Relaxed structures: Fm-3m MnSe(100) on P-43m Cu3TaSe4(100)

2 cells of MnSe(100) on 2 of Cu3TaSe4(100), with [011] along [011]; the film is strained by +4.2% and +4.0% in the plane and −2.0% along its normal. The learned potential PET-MAD placed the film on the substrate, for up to three pairs of terminations. DFT then relaxed up to 6 Å on each side of the interface, with the rest of the substrate held and the rest of the film rigid, and the same atoms of each slab alone.

The interface (24 Cu, 36 Mn, 68 Se and 8 Ta atoms), relaxed in r2SCAN+rVV10:
136
Lattice="5.6194 5.6194 0 -5.6194 5.6194 0 0 0 60.48" pbc="T T F"
Cu 2.8 2.812 7.779
Se 1.371 1.375 8.908
Se -1.388 4.231 8.871
Se 4.24 4.24 8.906
Se 1.387 7.006 8.867
Ta 2.807 8.429 10.204
Cu -0.005 2.867 10.305
Cu -2.756 5.614 10.301
Cu 2.743 5.622 10.303
Cu 0 8.363 10.302
Ta 2.806 2.809 10.354
Se 1.39 4.224 11.743
Se -1.399 7.009 11.741
Se 4.202 7.028 11.665
Se 1.407 9.823 11.667
Cu -2.81 2.81 13.102
Cu 2.81 2.81 13.102
Se 1.397 1.397 14.499
Se -1.397 4.222 14.499
Se 4.222 4.222 14.499
Se 1.397 7.017 14.499
Ta -2.81 2.81 15.912
Cu 0 2.81 15.912
Ta 2.81 2.81 15.912
Cu -2.81 5.619 15.912
Cu 2.81 5.619 15.912
Cu 0 8.429 15.912
Se -1.397 1.397 17.324
Se -4.222 4.222 17.324
Se 1.397 4.222 17.324
Se -1.397 7.017 17.324
Cu -2.81 2.81 18.721
Cu 2.81 2.81 18.721
Se 1.397 1.397 20.118
Se -1.397 4.222 20.118
Se 4.222 4.222 20.118
Se 1.397 7.017 20.118
Ta -2.81 2.81 21.531
Cu 0 2.81 21.531
Ta 2.81 2.81 21.531
Cu -2.81 5.619 21.531
Cu 2.81 5.619 21.531
Cu 0 8.429 21.531
Se -1.397 1.397 22.943
Se -4.222 4.222 22.943
Se 1.397 4.222 22.943
Se -1.397 7.017 22.943
Cu 2.809 8.427 24.325
Cu -2.812 8.425 24.359
Se -1.395 4.214 25.711
Se 1.399 7.009 25.707
Se -4.212 7.016 25.761
Se -1.403 9.824 25.762
Cu 0.003 2.83 27.141
Cu -2.779 5.61 27.143
Cu 2.779 5.609 27.138
Cu 0.001 8.387 27.141
Ta 2.813 8.418 27.115
Ta -2.808 8.42 27.201
Se 1.377 4.234 28.542
Se -1.376 6.986 28.543
Se 4.227 7.001 28.521
Se 1.399 9.829 28.526
Cu 2.813 8.401 29.968
Se -1.369 4.241 31.294
Mn 1.428 4.192 31.319
Se -4.205 7.025 31.298
Mn -1.386 7.003 31.317
Se 1.367 6.954 31.294
Se -1.395 9.808 31.299
Mn -4.359 4.385 31.459
Mn 4.416 6.809 31.466
Mn 1.421 1.441 33.936
Mn -1.423 4.204 33.923
Mn 4.18 4.189 33.934
Mn 1.405 7.035 33.924
Se 1.393 4.217 33.951
Se -1.408 7.013 33.954
Se 4.199 7.028 33.992
Se 1.406 9.819 33.988
Se -1.409 4.206 36.595
Mn 1.401 4.206 36.595
Se -4.218 7.016 36.595
Mn -1.409 7.016 36.595
Se 1.401 7.016 36.595
Mn 4.211 7.016 36.595
Se -1.409 9.826 36.595
Mn 1.401 9.826 36.595
Mn 1.398 1.4 39.241
Mn -1.412 4.21 39.241
Se 1.398 4.21 39.241
Mn 4.207 4.21 39.241
Se -1.412 7.019 39.241
Mn 1.398 7.019 39.241
Se 4.207 7.019 39.241
Se 1.398 9.829 39.241
Se 1.394 1.404 41.888
Se -1.415 4.213 41.888
Mn 1.394 4.213 41.888
Se 4.204 4.213 41.888
Mn -1.415 7.023 41.888
Se 1.394 7.023 41.888
Mn 4.204 7.023 41.888
Mn 1.394 9.833 41.888
Mn 1.391 1.407 44.534
Mn -1.419 4.216 44.534
Se 1.391 4.216 44.534
Mn 4.201 4.216 44.534
Se -1.419 7.026 44.534
Mn 1.391 7.026 44.534
Se 4.201 7.026 44.534
Se 1.391 9.836 44.534
Se 1.387 1.41 47.18
Se -1.422 4.22 47.18
Mn 1.387 4.22 47.18
Se 4.197 4.22 47.18
Mn -1.422 7.03 47.18
Se 1.387 7.03 47.18
Mn 4.197 7.03 47.18
Mn 1.388 9.839 47.18
Se 1.389 4.216 49.828
Se -1.422 7.025 49.828
Se 4.199 7.025 49.828
Se 1.388 9.835 49.828
Mn 1.392 1.412 49.921
Mn -1.417 4.222 49.921
Mn 4.202 4.221 49.921
Mn 1.393 7.032 49.921
Mn -1.414 1.418 52.423
Mn -4.222 4.229 52.423
Mn 1.396 4.228 52.423
Mn -1.412 7.039 52.423
Se 1.391 1.409 52.621
Se -1.42 4.218 52.622
Se 4.2 4.219 52.621
Se 1.39 7.028 52.622

The strained slab of Fm-3m MnSe(100) alone (36 Mn and 36 Se atoms), relaxed in r2SCAN+rVV10:
72
Lattice="5.6194 5.6194 0 -5.6194 5.6194 0 0 0 34.56" pbc="T T F"
Se -1.404 4.197 6.6
Se -4.213 7.008 6.6
Se 1.406 7.008 6.6
Se -1.404 9.816 6.6
Mn 1.443 4.167 6.817
Mn -1.366 6.975 6.817
Mn 4.253 6.975 6.817
Mn 1.443 9.786 6.817
Mn 1.38 1.413 9.257
Mn -1.43 4.222 9.257
Mn 4.19 4.222 9.257
Mn 1.38 7.033 9.257
Se 1.391 4.209 9.364
Se -1.419 7.018 9.364
Se 4.201 7.018 9.364
Se 1.391 9.829 9.364
Se -1.404 4.198 11.986
Mn 1.405 4.198 11.986
Se -4.214 7.007 11.986
Mn -1.404 7.007 11.986
Se 1.405 7.007 11.986
Mn 4.215 7.007 11.986
Se -1.404 9.817 11.986
Mn 1.405 9.817 11.986
Mn -1.408 4.201 14.633
Se 1.402 4.201 14.633
Mn -4.217 7.011 14.633
Se -1.408 7.011 14.633
Mn 1.402 7.011 14.633
Se 4.212 7.011 14.633
Mn -1.408 9.821 14.633
Se 1.402 9.821 14.633
Se -1.411 4.205 17.279
Mn 1.399 4.205 17.279
Se -4.221 7.014 17.279
Mn -1.411 7.014 17.279
Se 1.399 7.014 17.279
Mn 4.208 7.014 17.279
Se -1.411 9.824 17.279
Mn 1.399 9.824 17.279
Mn 1.395 1.398 19.925
Mn -1.414 4.208 19.925
Se 1.395 4.208 19.925
Mn 4.205 4.208 19.925
Se -1.414 7.018 19.925
Mn 1.395 7.018 19.925
Se 4.205 7.018 19.925
Se 1.395 9.827 19.925
Se 1.392 1.401 22.572
Se -1.418 4.211 22.572
Mn 1.392 4.211 22.572
Se 4.202 4.211 22.572
Mn -1.418 7.021 22.572
Se 1.392 7.021 22.572
Mn 4.202 7.021 22.572
Mn 1.392 9.831 22.572
Se 1.393 4.207 25.22
Se -1.417 7.016 25.22
Se 4.203 7.017 25.22
Se 1.393 9.826 25.22
Mn 1.397 1.403 25.312
Mn -1.413 4.213 25.313
Mn 4.206 4.213 25.312
Mn 1.397 7.023 25.313
Mn -1.41 1.41 27.815
Mn -4.218 4.221 27.815
Mn 1.4 4.219 27.815
Mn -1.408 7.031 27.815
Se 1.395 1.401 28.013
Se -1.415 4.209 28.013
Se 4.205 4.21 28.013
Se 1.394 7.019 28.013
